Relaxed point defects in Al3AgAu2O6 (Cmcm)

Each is one defect in a periodic cell, named by the atoms that it adds and removes. Nearby atoms may have rearranged, and its site needn't be the most stable one. Unless it was free, the lattice is the bulk crystal's, which may come from another functional.

O in place of one Au atom (Ag8Al24Au15O49, charge -3), loosely relaxed in r2SCAN:
96
Lattice="8.6794 -5.0141 0 8.6794 5.0141 0 0 0 12.236" pbc="T T T"
Al 4.353 -2.493 0.004
Al 14.44 -0.002 0.011
Al 10.118 2.532 0.002
Al 10.155 -2.513 0.06
O 2.928 1.664 0.758
O 8.669 -3.368 0.853
O 4.364 -0.843 0.885
O 7.231 -0.828 0.946
O 10.146 -0.769 0.891
O 13.031 -0.85 0.872
O 8.687 1.672 0.864
O 11.575 1.702 0.949
O 5.809 -3.332 0.958
O 1.477 -0.811 0.955
O 15.9 -0.826 0.957
O 5.823 1.673 0.957
Ag 8.739 -3.335 3.059
O 10.838 -2.731 3.065
Ag 12.702 -1.298 3.058
Au 7.22 -0.845 3.058
Au 15.875 -0.82 3.059
Au 1.512 -0.709 3.059
Ag 4.31 -0.748 3.059
Au 10.061 -0.727 3.055
Au 5.79 1.654 3.059
Ag 8.695 1.721 3.058
Au 11.578 1.673 3.058
Au 14.462 1.654 3.059
O 5.81 -3.339 5.159
O 13.033 -0.858 5.246
O 1.479 -0.818 5.162
O 4.366 -0.85 5.233
O 7.233 -0.835 5.171
O 10.148 -0.777 5.225
O 15.901 -0.832 5.16
O 5.825 1.667 5.161
O 11.577 1.694 5.168
O 8.67 -3.376 5.264
O 8.689 1.664 5.252
O 2.931 1.656 5.361
Al 4.354 -2.5 6.112
Al 7.277 -2.516 6.128
Al 10.157 -2.52 6.055
Al 0.011 0.004 6.129
Al 2.938 0.037 6.134
Al 5.793 -0.008 6.126
Al 8.709 0.001 6.133
Al 11.609 0.005 6.126
Al 14.442 -0.009 6.107
Al 4.328 2.49 6.131
Al 7.265 2.504 6.119
Al 10.12 2.525 6.114
O 8.695 -1.656 7.04
O 13.034 0.873 7.03
O 8.685 3.372 7.03
O 2.896 -1.665 7.089
O 5.826 -1.695 7.09
O 11.573 -1.625 7.137
O 1.432 0.794 7.134
O 4.431 0.82 7.091
O 7.247 0.82 7.094
O 15.879 0.811 7.096
O 10.162 0.87 7.111
O 5.821 3.321 7.092
Au 2.898 -1.665 9.177
Au 5.81 -1.683 9.177
Ag 8.7 -1.68 9.176
Au 11.562 -1.655 9.176
Au 1.446 0.821 9.177
Ag 4.359 0.835 9.177
Au 7.242 0.819 9.176
Ag 13.025 0.837 9.176
Au 15.89 0.816 9.177
Au 10.15 0.859 9.176
Au 5.808 3.324 9.177
Ag 8.687 3.344 9.176
O 11.572 -1.619 11.217
O 1.431 0.8 11.22
O 10.16 0.876 11.242
O 2.894 -1.659 11.264
O 5.824 -1.689 11.264
O 8.693 -1.649 11.313
O 4.427 0.827 11.264
O 7.245 0.827 11.259
O 15.878 0.817 11.257
O 13.033 0.879 11.323
O 5.818 3.326 11.263
O 8.683 3.377 11.322
Al 8.688 -5.004 12.225
Al 7.275 -2.509 12.225
Al 2.936 0.044 12.221
Al 5.791 -0.001 12.227
Al 8.707 0.008 12.218
Al 11.608 0.012 12.226
Al 4.326 2.497 12.223
Al 7.263 2.511 12.234

O in place of one Au atom (Ag8Al24Au15O49, charge -2, atomic moments summing to 0.9 μB), loosely relaxed in r2SCAN:
96
Lattice="8.6794 -5.0141 0 8.6794 5.0141 0 0 0 12.236" pbc="T T T"
Al 4.339 -2.489 0.006
Al 7.262 -2.505 0.005
Al 10.13 -2.512 0
Al 12.983 -2.516 -0.001
Al 2.915 0.049 0.001
Al 8.69 0.006 0.002
Al 14.433 0.004 0.004
Al 7.247 2.511 0.004
Al 10.103 2.528 0.004
O 11.552 -3.322 0.79
O 8.674 -3.36 0.882
O 4.343 -0.839 0.89
O 10.144 -0.805 0.939
O 13.016 -0.846 0.88
O 8.676 1.663 0.89
O 5.801 -3.326 0.965
O 1.463 -0.815 0.957
O 7.221 -0.825 0.96
O 15.891 -0.819 0.962
O 5.798 1.681 0.962
O 11.559 1.696 0.958
Au 5.812 -3.337 3.059
Ag 8.924 -3.337 3.058
O 11.38 -3.133 3.058
Ag 12.927 -1.021 3.059
Au 7.225 -0.86 3.059
Au 1.5 -0.796 3.058
Au 10.17 -0.829 3.058
Au 15.9 -0.798 3.059
Ag 4.283 -0.703 3.059
Au 5.774 1.679 3.059
Ag 8.681 1.666 3.059
Au 11.581 1.684 3.058
O 8.682 -3.365 5.233
O 5.809 -3.33 5.152
O 13.024 -0.85 5.238
O 1.47 -0.819 5.16
O 4.352 -0.844 5.227
O 7.228 -0.829 5.158
O 10.152 -0.81 5.176
O 15.899 -0.824 5.156
O 5.806 1.676 5.156
O 8.683 1.658 5.228
O 11.566 1.692 5.159
O 11.561 -3.327 5.329
Al 8.684 -5.009 6.12
Al 4.346 -2.493 6.112
Al 7.27 -2.51 6.112
Al 10.136 -2.516 6.114
Al 12.993 -2.52 6.119
Al 2.923 0.043 6.118
Al 5.777 0 6.123
Al 8.698 0.001 6.115
Al 11.602 0.009 6.123
Al 14.441 -0.001 6.113
Al 7.254 2.507 6.114
Al 10.111 2.524 6.113
O 8.691 -1.649 7.028
O 13.028 0.877 7.025
O 8.676 3.366 7.023
O 2.885 -1.666 7.088
O 5.82 -1.685 7.086
O 11.562 -1.622 7.133
O 1.425 0.802 7.131
O 4.396 0.837 7.073
O 7.234 0.824 7.087
O 15.886 0.825 7.087
O 10.149 0.852 7.092
O 5.808 3.33 7.089
Au 5.802 -1.676 9.177
Ag 8.686 -1.673 9.176
Au 11.556 -1.647 9.176
Au 1.432 0.821 9.176
Ag 4.34 0.841 9.177
Au 7.227 0.827 9.177
Au 10.14 0.848 9.176
Ag 13.019 0.844 9.176
Au 15.889 0.826 9.177
Au 5.799 3.336 9.177
Ag 8.676 3.343 9.176
Au 11.565 3.343 9.177
O 11.554 -1.617 11.218
O 1.416 0.807 11.221
O 2.878 -1.662 11.266
O 5.812 -1.68 11.267
O 8.683 -1.645 11.326
O 4.389 0.841 11.281
O 7.226 0.829 11.267
O 15.878 0.828 11.266
O 10.142 0.857 11.261
O 13.02 0.881 11.328
O 5.8 3.333 11.267
O 8.669 3.37 11.33
Al 8.676 -5.005 12.233
Al 5.77 0.005 12.232
Al 11.594 0.013 12.23

Ag in place of one O atom (Ag9Al24Au16O47, charge +1), relaxed in r2SCAN:
96
Lattice="8.6794 -5.0141 0 8.6794 5.0141 0 0 0 12.236" pbc="T T T"
Al 8.674 -4.951 0.017
Al 2.91 -0.026 0.018
Al 5.759 0.069 0.027
O 8.65 -3.255 0.839
O 13.043 -0.781 0.827
O 5.8 -3.279 0.949
O 4.345 -0.822 0.909
O 10.098 -0.734 0.898
O 8.684 1.715 0.886
O 5.839 1.778 0.918
O 1.45 -0.791 0.975
O 7.209 -0.758 0.955
O 15.898 -0.752 0.951
O 11.555 1.724 0.957
Ag 11.53 -2.529 1.526
Au 5.846 -3.362 3.043
Ag 8.806 -3.328 3.038
Au 7.235 -0.824 3.045
Au 15.905 -0.82 3.044
Au 5.749 1.699 3.048
Ag 8.624 1.664 3.043
Ag 4.441 -1.002 3.075
Au 10.099 -0.783 3.078
Ag 13.049 -0.81 3.082
Au 11.565 1.659 3.052
Au 10.075 4.087 3.082
Au 2.985 1.175 3.485
O 7.221 -0.862 5.125
O 14.491 1.643 5.122
O 11.559 1.653 5.139
O 7.212 4.151 5.127
O 8.705 -3.406 5.223
O 10.153 -0.866 5.165
O 13.007 -0.909 5.235
O 5.783 1.64 5.164
O 8.679 1.615 5.188
O 10.142 4.147 5.191
O 4.33 -0.879 5.254
O 2.874 1.635 5.459
Al 7.26 -2.55 6.089
Al 5.773 -0.038 6.129
Al 8.682 -0.028 6.097
Al 11.597 -0.026 6.119
Al 14.441 -0.033 6.096
Al 7.253 2.464 6.092
Al 10.096 2.473 6.112
Al 13.026 2.475 6.113
Al 8.673 4.971 6.125
Al 10.091 -2.541 6.188
Al 4.35 2.472 6.201
Al 2.921 -0.05 6.261
O 8.665 -1.674 7.002
O 13.028 0.835 7.002
O 8.657 3.313 7.013
O 5.823 -1.728 7.071
O 11.551 -1.654 7.14
O 4.405 0.794 7.115
O 7.233 0.79 7.066
O 10.139 0.806 7.067
O 15.885 0.79 7.063
O 5.815 3.308 7.068
O 11.555 3.278 7.112
O 1.406 0.76 7.17
Au 7.228 -4.163 9.147
Ag 8.654 -1.646 9.108
Au 14.5 -1.649 9.119
Ag 13.023 0.85 9.146
Au 10.128 0.851 9.147
Au 5.787 -1.666 9.161
Au 11.564 -1.656 9.186
Au 1.447 0.825 9.226
Ag 4.345 0.835 9.238
Au 7.222 0.848 9.153
Au 11.567 3.336 9.189
Ag 8.686 3.353 9.162
O 7.225 -4.109 11.24
O 14.567 -1.569 11.192
O 8.57 -1.526 11.237
O 7.191 0.907 11.247
O 10.133 0.895 11.236
O 10.183 -4.122 11.327
O 11.543 -1.656 11.276
O 2.873 -1.633 11.276
O 5.772 -1.604 11.26
O 13.02 0.927 11.3
O 8.698 3.44 11.321
O 4.277 0.938 11.406
Al 9.922 -2.402 11.976
Al 13.193 -2.379 12.018
Al 4.337 -2.455 12.224
Al 7.2 -2.426 12.214
Al 8.641 0.099 12.198
Al 11.585 0.097 12.194
Al 14.473 0.102 12.199
Al 7.295 2.585 12.223
Al 10.102 2.56 12.226

Ag in place of one O atom (Ag9Al24Au16O47, charge -1), loosely relaxed in r2SCAN:
96
Lattice="8.6794 -5.0141 0 8.6794 5.0141 0 0 0 12.236" pbc="T T T"
Al 8.631 -4.922 0.012
Al 5.719 0.07 0.041
Al 2.878 0.024 0.061
O 10.064 -0.786 0.519
O 8.609 -3.231 0.77
O 12.994 -0.762 0.824
O 8.651 1.724 0.845
O 5.754 -3.283 0.946
O 4.308 -0.826 0.925
O 7.174 -0.762 0.897
O 11.508 1.735 0.905
O 1.412 -0.757 0.975
O 15.866 -0.739 0.958
O 5.819 1.775 0.958
Ag 11.125 -2.388 1.58
Ag 8.837 -3.25 3.027
Au 7.294 -0.829 3.036
Au 15.922 -0.815 3.049
Au 14.508 1.623 3.04
Ag 8.67 1.694 3.041
Ag 4.458 -1.021 3.085
Ag 12.931 -0.891 3.087
Au 11.564 1.624 3.05
Au 5.824 1.686 3.073
Au 10.104 4.148 3.085
Au 10.031 -0.654 3.194
Au 3.146 1.243 3.381
O 14.518 1.62 5.126
O 7.256 4.135 5.132
O 8.736 -3.419 5.23
O 1.509 -0.87 5.185
O 7.254 -0.885 5.172
O 5.849 1.623 5.182
O 8.727 1.598 5.232
O 11.601 1.647 5.189
O 4.376 -0.895 5.256
O 13.061 -0.929 5.265
O 10.214 -0.896 5.443
O 2.937 1.613 5.427
Al 7.289 -2.572 6.088
Al 5.824 -0.064 6.138
Al 8.741 -0.061 6.143
Al 14.481 -0.059 6.101
Al 7.31 2.448 6.11
Al 10.144 2.467 6.122
Al 13.054 2.459 6.119
Al 8.715 4.968 6.113
Al 10.143 -2.554 6.198
Al 2.972 -0.053 6.231
Al 11.641 -0.051 6.168
Al 4.406 2.447 6.207
O 8.654 -1.741 7.047
O 13.078 0.818 7.023
O 8.706 3.326 7.017
O 5.84 -1.756 7.078
O 1.456 0.754 7.146
O 4.457 0.771 7.114
O 7.278 0.77 7.089
O 10.186 0.848 7.126
O 15.914 0.767 7.06
O 5.882 3.285 7.087
O 11.595 3.292 7.115
O 11.667 -1.718 7.18
Au 7.226 -4.175 9.143
Ag 8.644 -1.645 9.083
Au 5.755 -1.674 9.165
Au 11.635 -1.688 9.179
Au 2.899 -1.645 9.196
Au 1.443 0.819 9.2
Ag 13.024 0.846 9.151
Au 7.218 0.85 9.162
Au 10.122 0.897 9.151
Au 5.829 3.348 9.156
Ag 8.686 3.363 9.167
Ag 4.353 0.825 9.262
O 8.432 -1.552 11.128
O 7.156 -4.126 11.23
O 11.599 -1.695 11.196
O 14.507 -1.598 11.243
O 7.138 0.919 11.242
O 10.092 0.99 11.177
O 10.151 -4.114 11.29
O 2.836 -1.582 11.286
O 5.697 -1.606 11.26
O 12.986 0.933 11.283
O 8.652 3.479 11.323
O 4.252 0.946 11.449
Al 9.88 -2.359 11.787
Al 11.542 0.098 12.139
Al 4.279 -2.449 12.226
Al 7.143 -2.428 12.196
Al 13.105 -2.388 12.151
Al 8.599 0.101 12.152
Al 14.418 0.089 12.205
Al 7.253 2.593 12.226
Al 10.064 2.587 12.214

Ag in place of one Al atom (Ag9Al23Au16O48, charge -2), loosely relaxed in r2SCAN:
96
Lattice="8.6794 -5.0141 0 8.6794 5.0141 0 0 0 12.236" pbc="T T T"
Al 5.802 -0.002 -0.001
Al 8.691 -0.003 -0.001
Al 11.606 -0.004 0
Al 14.455 -0.002 0
Al 4.365 2.522 0.014
Al 7.264 2.504 0
Al 10.098 2.483 0.003
O 8.677 -3.361 0.923
O 13.046 -0.821 0.906
O 8.666 1.62 0.9
O 5.844 -3.375 0.965
O 4.647 -1.026 0.991
O 7.277 -0.835 0.968
O 10.133 -0.78 0.968
O 15.858 -0.837 0.965
O 5.835 1.687 1.005
O 11.568 1.666 0.982
O 11.564 -2.995 1.062
O 9.834 4.009 1.087
Au 5.798 -3.334 3.043
Ag 4.312 -0.815 3.046
Au 7.225 -0.826 3.048
Au 10.13 -0.8 3.049
Au 15.874 -0.826 3.049
Ag 8.671 1.675 3.047
Ag 8.684 -3.342 3.057
Au 11.564 -3.284 3.073
Ag 13.018 -0.818 3.05
Au 5.796 1.682 3.069
Au 11.558 1.683 3.055
Au 10.082 4.158 3.088
O 5.797 -3.332 5.147
O 8.676 -3.364 5.215
O 11.555 -3.341 5.162
O 4.334 -0.851 5.205
O 13.016 -0.86 5.219
O 1.464 -0.823 5.167
O 7.213 -0.825 5.15
O 10.141 -0.827 5.154
O 15.888 -0.83 5.157
O 5.797 1.677 5.163
O 8.675 1.651 5.22
O 11.553 1.681 5.152
Al 4.336 -2.506 6.109
Al 7.249 -2.507 6.113
Al 10.102 -2.509 6.117
Al 2.913 0 6.116
Al 5.761 -0.001 6.117
Al 8.676 -0.001 6.118
Al 11.591 -0.001 6.118
Al 14.441 -0.001 6.118
Al 17.353 -0.001 6.118
Al 4.336 2.503 6.126
Al 7.249 2.505 6.123
Al 10.102 2.506 6.118
O 8.675 -1.653 7.016
O 4.334 0.849 7.029
O 13.016 0.858 7.016
O 8.675 3.362 7.02
O 5.797 -1.68 7.072
O 11.553 -1.683 7.083
O 1.465 0.821 7.068
O 7.212 0.823 7.086
O 10.141 0.825 7.082
O 15.888 0.827 7.079
O 5.797 3.329 7.09
O 11.556 3.341 7.071
Au 10.078 -4.163 9.146
Au 5.796 -1.683 9.167
Ag 8.671 -1.677 9.189
Au 11.558 -1.687 9.18
Ag 4.313 0.813 9.189
Au 7.226 0.824 9.189
Au 10.133 0.8 9.187
Ag 13.017 0.815 9.185
Au 15.882 0.822 9.186
Au 5.8 3.329 9.193
Ag 8.683 3.338 9.177
Au 11.559 3.277 9.16
O 9.829 -4.012 11.146
O 5.833 -1.691 11.233
O 4.649 1.022 11.24
O 11.564 2.983 11.17
O 11.568 -1.673 11.252
O 8.665 -1.625 11.335
O 7.279 0.83 11.267
O 10.133 0.775 11.267
O 13.045 0.813 11.329
O 15.858 0.833 11.27
O 5.844 3.371 11.271
O 8.677 3.353 11.308
Al 7.264 -2.509 12.234
Al 10.099 -2.489 12.231
Ag 2.883 -0.002 12.222
Al 17.337 -0.004 12.234
Al 13.044 2.484 12.222

Ag in place of one Al atom (Ag9Al23Au16O48, charge -1, atomic moments summing to 1 μB), loosely relaxed in r2SCAN:
96
Lattice="8.6794 -5.0141 0 8.6794 5.0141 0 0 0 12.236" pbc="T T T"
Al 7.263 -2.511 -0.001
Al 10.1 -2.467 0.03
Al 13.038 -2.466 0.045
Ag 2.902 -0.002 0
Al 5.81 -0.002 0
Al 8.682 -0.002 -0.001
Al 11.603 -0.002 -0.001
Al 14.46 -0.002 -0.001
Al 7.263 2.507 0
O 8.677 -3.363 0.927
O 4.542 -0.984 0.941
O 13.051 -0.805 0.919
O 8.67 1.636 0.894
O 5.83 -3.355 0.957
O 7.248 -0.833 0.969
O 10.122 -0.769 0.977
O 15.883 -0.832 0.968
O 5.828 1.685 0.999
O 11.566 1.667 0.966
O 9.946 4.055 1.028
O 11.562 -2.984 1.087
Au 5.801 -3.322 3.043
Ag 4.321 -0.816 3.047
Ag 8.672 1.678 3.046
Au 11.567 1.69 3.046
Ag 8.682 -3.336 3.065
Au 11.552 -3.272 3.095
Au 7.222 -0.833 3.055
Au 10.12 -0.809 3.06
Ag 13.022 -0.814 3.064
Au 15.892 -0.824 3.056
Au 5.8 1.679 3.073
Au 10.108 4.177 3.068
O 5.797 -3.334 5.142
O 11.551 1.679 5.142
O 8.676 -3.364 5.219
O 11.553 -3.343 5.171
O 13.014 -0.864 5.224
O 1.46 -0.822 5.151
O 4.336 -0.85 5.205
O 7.213 -0.826 5.151
O 10.139 -0.83 5.157
O 15.888 -0.829 5.155
O 5.795 1.679 5.163
O 8.673 1.65 5.214
Al 7.248 -2.508 6.113
Al 10.101 -2.51 6.125
Al 2.911 -0.002 6.117
Al 5.761 -0.002 6.118
Al 8.676 -0.001 6.117
Al 11.588 -0.002 6.118
Al 14.439 -0.002 6.118
Al 17.354 -0.001 6.117
Al 4.334 2.502 6.133
Al 7.248 2.505 6.121
Al 10.101 2.507 6.109
Al 13.014 2.508 6.102
O 8.673 -1.653 7.021
O 4.335 0.846 7.031
O 13.014 0.86 7.011
O 8.676 3.362 7.015
O 5.796 -1.683 7.071
O 11.551 -1.682 7.092
O 1.46 0.818 7.083
O 7.213 0.823 7.084
O 10.139 0.827 7.078
O 15.888 0.826 7.08
O 5.797 3.33 7.092
O 11.552 3.339 7.063
Au 11.557 3.27 9.139
Au 10.112 -4.18 9.166
Au 5.799 -1.681 9.162
Ag 8.672 -1.68 9.188
Au 11.568 -1.692 9.188
Ag 4.32 0.813 9.188
Au 7.22 0.824 9.18
Au 10.122 0.801 9.175
Ag 13.022 0.809 9.171
Au 15.886 0.815 9.179
Au 5.798 3.325 9.192
Ag 8.681 3.333 9.169
O 11.562 2.98 11.148
O 9.944 -4.058 11.206
O 5.827 -1.689 11.236
O 11.566 -1.672 11.268
O 8.669 -1.64 11.34
O 7.247 0.829 11.266
O 10.122 0.766 11.258
O 13.051 0.8 11.316
O 15.882 0.828 11.266
O 4.541 0.978 11.294
O 5.83 3.349 11.278
O 8.676 3.359 11.307
Al 17.334 -0.002 12.235
Al 10.1 2.462 12.204
Al 13.038 2.461 12.19

Al in place of one O atom (Ag8Al25Au16O47, charge +1), loosely relaxed in r2SCAN:
96
Lattice="8.6794 -5.0141 0 8.6794 5.0141 0 0 0 12.236" pbc="T T T"
Al 7.202 -2.467 0.004
Al 5.747 0.037 0.029
Al 11.599 0.007 0.031
Al 14.461 0.059 -0.001
Al 7.282 2.54 0.002
Al 10.092 2.475 0.031
Al 12.988 2.524 0.009
Al 8.658 -5.002 0.148
Al 10.001 -2.401 0.075
O 8.588 -3.294 0.949
O 13.055 -0.822 0.907
O 8.656 1.639 0.903
O 5.814 1.725 0.947
O 5.772 -3.296 0.963
O 4.291 -0.839 0.964
O 7.181 -0.795 0.962
O 10.111 -0.796 1.002
O 15.871 -0.801 0.991
O 11.556 1.679 0.968
Al 2.757 0.092 1.201
O 10.01 3.985 1.177
Au 11.611 -3.279 2.855
Au 5.793 -3.33 3.07
Ag 8.703 -3.332 3.076
Ag 4.407 -0.857 3.142
Au 7.233 -0.821 3.062
Au 10.132 -0.828 3.091
Ag 13.012 -0.822 3.069
Au 15.876 -0.813 3.086
Ag 8.649 1.636 3.077
Au 5.787 1.706 3.066
Au 11.571 1.663 3.075
Au 10.049 4.079 3.211
O 11.575 -3.262 5.115
O 5.829 1.707 5.143
O 5.791 -3.321 5.16
O 8.614 -3.324 5.165
O 4.342 -0.854 5.223
O 7.208 -0.805 5.151
O 10.138 -0.804 5.155
O 13.026 -0.825 5.212
O 15.892 -0.808 5.166
O 8.68 1.656 5.234
O 11.551 1.665 5.156
O 10.129 4.157 5.188
Al 2.902 0.063 6.049
Al 8.664 -4.987 6.103
Al 4.334 -2.501 6.114
Al 7.246 -2.487 6.117
Al 10.109 -2.498 6.054
Al 12.998 -2.487 6.076
Al 5.765 0.021 6.105
Al 8.675 0.008 6.129
Al 11.597 0.005 6.137
Al 14.441 0.018 6.129
Al 7.257 2.522 6.13
Al 10.097 2.503 6.14
O 10.106 -4.148 6.878
O 4.34 0.878 6.944
O 8.679 -1.644 7.015
O 13.021 0.87 7.039
O 11.56 3.336 7.026
O 8.67 3.376 7.043
O 7.218 -4.163 7.1
O 5.801 -1.663 7.096
O 11.558 -1.654 7.091
O 7.215 0.836 7.098
O 10.141 0.829 7.109
O 5.799 3.349 7.085
Au 1.581 0.778 8.996
Au 14.509 -1.637 9.15
Ag 4.495 0.901 9.052
Au 11.6 3.229 9.076
Au 7.3 -4.155 9.184
Au 5.793 -1.662 9.18
Ag 8.722 -1.71 9.158
Au 11.574 -1.73 9.214
Au 7.267 0.841 9.174
Au 10.139 0.796 9.187
Ag 13.045 0.797 9.178
Ag 8.723 3.381 9.201
Al 2.822 0.117 10.818
O 14.537 -1.616 11.242
O 7.263 -4.15 11.285
O 5.746 -1.628 11.283
O 8.652 -1.632 11.33
O 10.144 0.812 11.278
O 7.205 0.859 11.256
O 13.01 0.868 11.326
O 11.536 3.347 11.267
O 11.548 -1.757 11.427
O 4.326 0.927 11.395
O 8.729 3.433 11.382
O 1.786 0.841 12.045
Al 13.145 -2.403 12.184
Al 8.642 0.029 12.23

Al in place of one O atom (Ag8Al25Au16O47, charge +3), loosely relaxed in r2SCAN:
96
Lattice="8.6794 -5.0141 0 8.6794 5.0141 0 0 0 12.236" pbc="T T T"
Al 8.691 -5.006 0.02
Al 5.748 0.007 0.034
Al 7.284 2.531 0.003
O 8.695 -3.311 0.863
O 4.326 -0.886 0.921
O 10.21 -0.881 0.92
O 12.921 -0.914 0.91
O 8.685 1.639 0.908
O 11.555 1.638 0.94
O 5.8 1.73 0.945
O 5.811 -3.338 0.968
O 1.48 -0.84 0.981
O 7.214 -0.803 0.971
O 15.901 -0.799 0.972
Al 11.57 -1.587 1.848
Au 2.913 1.457 2.971
Au 11.565 1.636 3.043
Au 5.86 -3.279 3.064
Ag 8.75 -3.296 3.054
Ag 4.347 -0.893 3.073
Au 7.185 -0.788 3.056
Au 15.981 -0.792 3.058
Au 5.751 1.717 3.061
Ag 8.61 1.746 3.063
Au 10.148 4.154 3.074
Au 9.908 -0.665 3.246
Ag 13.288 -0.653 3.246
O 5.808 -3.344 5.132
O 1.462 -0.842 5.134
O 7.218 -0.83 5.127
O 15.893 -0.833 5.13
O 5.794 1.673 5.137
O 11.557 1.655 5.126
O 8.683 -3.378 5.203
O 4.34 -0.865 5.194
O 2.868 1.646 5.218
O 8.682 1.629 5.195
O 12.996 -0.88 5.289
O 10.152 -0.838 5.254
Al 7.255 -2.524 6.107
Al 10.111 -2.55 6.143
Al 2.918 -0.001 6.131
Al 5.763 -0.013 6.117
Al 4.319 2.465 6.137
Al 7.253 2.492 6.107
Al 10.102 2.5 6.106
Al 13.021 2.505 6.107
Al 8.675 5.001 6.117
Al 8.67 -0.006 6.158
Al 11.597 -0.004 6.172
Al 14.444 -0.013 6.151
O 8.662 -1.673 7.015
O 4.361 0.823 7.04
O 13.024 0.87 7.022
O 8.674 3.347 7.005
O 5.806 -1.692 7.073
O 11.551 -1.694 7.127
O 1.439 0.79 7.109
O 7.216 0.816 7.08
O 10.14 0.84 7.094
O 15.891 0.812 7.08
O 5.812 3.312 7.078
O 11.556 3.322 7.064
Ag 8.657 -1.668 9.119
Au 10.117 0.822 9.148
Au 5.808 3.347 9.133
Au 11.568 3.307 9.138
Au 7.246 -4.18 9.158
Au 5.785 -1.68 9.164
Au 11.57 -1.715 9.175
Au 1.468 0.803 9.186
Ag 4.341 0.806 9.195
Au 7.206 0.836 9.162
Ag 13.034 0.827 9.15
Ag 8.683 3.336 9.163
O 14.53 -1.605 11.243
O 10.101 0.817 11.239
O 11.558 3.262 11.247
O 7.257 -4.154 11.254
O 11.559 -1.75 11.304
O 5.778 -1.66 11.275
O 8.606 -1.578 11.273
O 1.536 0.831 11.342
O 13.061 0.827 11.322
O 7.165 0.866 11.262
O 8.697 3.379 11.344
O 4.245 0.87 11.438
Al 9.949 -2.493 11.993
Al 11.577 0.078 12.048
Al 4.498 2.535 12.031
Al 7.22 -2.48 12.225
Al 2.909 -0.164 12.174
Al 8.606 0.049 12.178
Al 14.521 0.053 12.196
Al 10.094 2.493 12.233
Al 13.034 2.488 12.235

Al in place of one O atom (Ag8Al25Au16O47, charge -1), relaxed in r2SCAN:
96
Lattice="8.6794 -5.0141 0 8.6794 5.0141 0 0 0 12.236" pbc="T T T"
Al 13.042 -2.464 0.004
Al 5.717 0.007 -0.001
Al 8.676 0.013 0.045
Al 11.634 0.086 -0.001
Al 7.204 2.443 -0.001
Al 7.191 -2.428 0.196
Al 14.469 0 0.157
O 1.231 -0.652 0.355
O 4.255 -0.812 0.839
O 11.54 -3.29 0.912
O 13 -0.823 0.945
O 8.673 1.673 0.863
O 11.5 1.763 0.894
O 5.703 -3.276 1.035
O 7.158 -0.754 1.027
O 10.202 -0.74 0.958
O 5.745 1.644 0.962
O 7.077 3.951 1.141
Al 17.257 0.003 1.362
Ag 8.651 -3.156 2.904
Au 11.508 -3.338 3.047
Ag 4.178 -0.815 3.049
Au 5.729 -3.29 3.111
Au 7.189 -0.789 3.112
Au 10.127 -0.774 3.061
Ag 12.929 -0.792 3.095
Au 5.71 1.635 3.072
Ag 8.657 1.726 3.063
Au 11.476 1.784 3.052
Au 15.737 -0.928 3.222
Au 9.921 4.258 3.177
O 11.586 -3.306 5.14
O 10.155 -0.791 5.148
O 5.761 -3.302 5.155
O 8.708 -3.321 5.161
O 4.352 -0.851 5.246
O 15.868 -0.857 5.223
O 7.211 -0.812 5.177
O 13.034 -0.835 5.239
O 8.671 1.635 5.239
O 5.799 1.673 5.174
O 11.556 1.689 5.187
O 1.512 -0.833 5.356
Al 8.689 -4.982 6.093
Al 4.347 -2.499 6.137
Al 7.276 -2.513 6.1
Al 10.106 -2.479 6.069
Al 13.023 -2.495 6.121
Al 2.93 0.008 6.125
Al 5.762 -0.006 6.139
Al 8.684 0.002 6.133
Al 11.606 0.023 6.124
Al 14.45 0.022 6.148
Al 7.244 2.492 6.14
Al 10.112 2.52 6.132
O 7.21 -4.154 6.943
O 10.17 -4.117 7.023
O 8.697 -1.636 7.018
O 4.341 0.868 7.031
O 8.653 3.352 7.001
O 5.827 -1.684 7.109
O 11.563 -1.657 7.069
O 7.211 0.818 7.11
O 10.146 0.828 7.098
O 13.026 0.863 7.052
O 5.789 3.323 7.116
O 11.609 3.318 7.134
Au 10.258 -4.061 9.031
Ag 8.708 3.18 9.038
Au 11.635 -1.614 9.145
Au 16.138 0.694 9.145
Au 5.866 -1.752 9.198
Au 2.945 -1.685 9.154
Ag 8.68 -1.722 9.246
Au 14.5 -1.65 9.207
Ag 4.405 0.837 9.159
Au 7.226 0.777 9.19
Au 10.154 0.784 9.163
Ag 13.152 0.841 9.201
Al 0.112 -0.007 11.025
O 10.273 -3.899 11.113
O 8.534 3.185 11.144
O 11.642 -1.558 11.245
O 10.135 0.813 11.234
O 11.578 3.338 11.186
O 5.833 -1.708 11.314
O 14.498 -1.63 11.321
O 7.192 0.762 11.281
O 4.352 0.906 11.29
O 13.11 0.877 11.364
O 8.669 -1.734 11.553
O 7.635 -4.187 12.111
Al 2.895 0.071 12.131
Al 10.054 2.524 12.126
Al 4.308 -2.472 12.227
Al 10.261 -2.351 12.175
